Relaxed crystal structures

Co6CuP4 (P-6m2), relaxed in r2SCAN:
{"group": "P-6m2", "cell": {"a": 6.522, "c": 3.243}, "sites": [["Co", "3j", 0.5359, 0.4641, 0], ["Co", "3k", 0.1958, 0.8042, 0.5], ["Cu", "1a", 0, 0, 0], ["P", "1c", "1/3", "2/3", 0], ["P", "3k", 0.8172, 0.1828, 0.5]]}

LiCo6P4 (P-6m2), relaxed in r2SCAN:
{"group": "P-6m2", "cell": {"a": 6.481, "c": 3.313}, "sites": [["Co", "3j", 0.5358, 0.4642, 0], ["Co", "3k", 0.2006, 0.7994, 0.5], ["Li", "1a", 0, 0, 0], ["P", "1c", "1/3", "2/3", 0], ["P", "3k", 0.8182, 0.1818, 0.5]]}

LiFe6P4 (P-6m2), relaxed in r2SCAN:
{"group": "P-6m2", "cell": {"a": 6.763, "c": 3.28}, "sites": [["Fe", "3j", 0.5396, 0.4604, 0], ["Fe", "3k", 0.1996, 0.8004, 0.5], ["Li", "1a", 0, 0, 0], ["P", "1c", "1/3", "2/3", 0], ["P", "3k", 0.8284, 0.1716, 0.5]]}

LiFe3Co3P4 (P-6m2), relaxed in r2SCAN:
{"group": "P-6m2", "cell": {"a": 6.508, "c": 3.435}, "sites": [["Fe", "3j", 0.5401, 0.4599, 0], ["Co", "3k", 0.2027, 0.7973, 0.5], ["Li", "1a", 0, 0, 0], ["P", "1c", "1/3", "2/3", 0], ["P", "3k", 0.8249, 0.1751, 0.5]]}

NaFe6P4 (P-6m2), relaxed in r2SCAN:
{"group": "P-6m2", "cell": {"a": 6.898, "c": 3.314}, "sites": [["Fe", "3j", 0.537, 0.463, 0], ["Fe", "3k", 0.2021, 0.7979, 0.5], ["Na", "1a", 0, 0, 0], ["P", "1c", "1/3", "2/3", 0], ["P", "3k", 0.82, 0.18, 0.5]]}

LiFe3Ni3P4 (P-6m2), relaxed in r2SCAN:
{"group": "P-6m2", "cell": {"a": 6.599, "c": 3.457}, "sites": [["Fe", "3j", 0.5403, 0.4597, 0], ["Ni", "3k", 0.2006, 0.7994, 0.5], ["Li", "1a", 0, 0, 0], ["P", "1c", "1/3", "2/3", 0], ["P", "3k", 0.8225, 0.1775, 0.5]]}

MgFe3Ni3P4 (P-6m2), relaxed in r2SCAN:
{"group": "P-6m2", "cell": {"a": 6.626, "c": 3.441}, "sites": [["Fe", "3j", 0.537, 0.463, 0], ["Ni", "3k", 0.1982, 0.8018, 0.5], ["Mg", "1a", 0, 0, 0], ["P", "1c", "1/3", "2/3", 0], ["P", "3k", 0.8159, 0.1841, 0.5]]}

LiFe3Co3AsP3 (P-6m2), relaxed in r2SCAN:
{"group": "P-6m2", "cell": {"a": 6.601, "c": 3.496}, "sites": [["Fe", "3j", 0.5442, 0.4558, 0], ["Co", "3k", 0.1983, 0.8017, 0.5], ["Li", "1a", 0, 0, 0], ["As", "1c", "1/3", "2/3", 0], ["P", "3k", 0.8257, 0.1743, 0.5]]}

LiFe3Ni3SiP3 (P-6m2), relaxed in r2SCAN:
{"group": "P-6m2", "cell": {"a": 6.634, "c": 3.45}, "sites": [["Fe", "3j", 0.5429, 0.4571, 0], ["Ni", "3k", 0.1994, 0.8006, 0.5], ["Li", "1a", 0, 0, 0], ["Si", "1c", "1/3", "2/3", 0], ["P", "3k", 0.822, 0.178, 0.5]]}

LiFe3Ni3SiP3 (Amm2), relaxed in r2SCAN:
{"group": "Amm2", "cell": {"a": 3.494, "b": 6.713, "c": 11.158}, "sites": [["Li", "2a", 0, 0, 0], ["Fe", "2a", 0, 0, 0.542], ["Fe", "4d", 0, 0.7981, 0.7245], ["Ni", "2b", 0.5, 0, 0.2009], ["Ni", "4e", 0.5, 0.3049, 0.8969], ["P", "2a", 0, 0, 0.3319], ["Si", "2b", 0.5, 0, 0.8102], ["P", "4e", 0.5, 0.2373, 0.5885]]}

LiFe3Ni3SiP3 (P-6m2), relaxed in r2SCAN:
{"group": "P-6m2", "cell": {"a": 6.748, "c": 3.263}, "sites": [["Ni", "3j", 0.5401, 0.4599, 0], ["Fe", "3k", 0.1955, 0.8045, 0.5], ["Li", "1a", 0, 0, 0], ["Si", "1c", "1/3", "2/3", 0], ["P", "3k", 0.8215, 0.1785, 0.5]]}
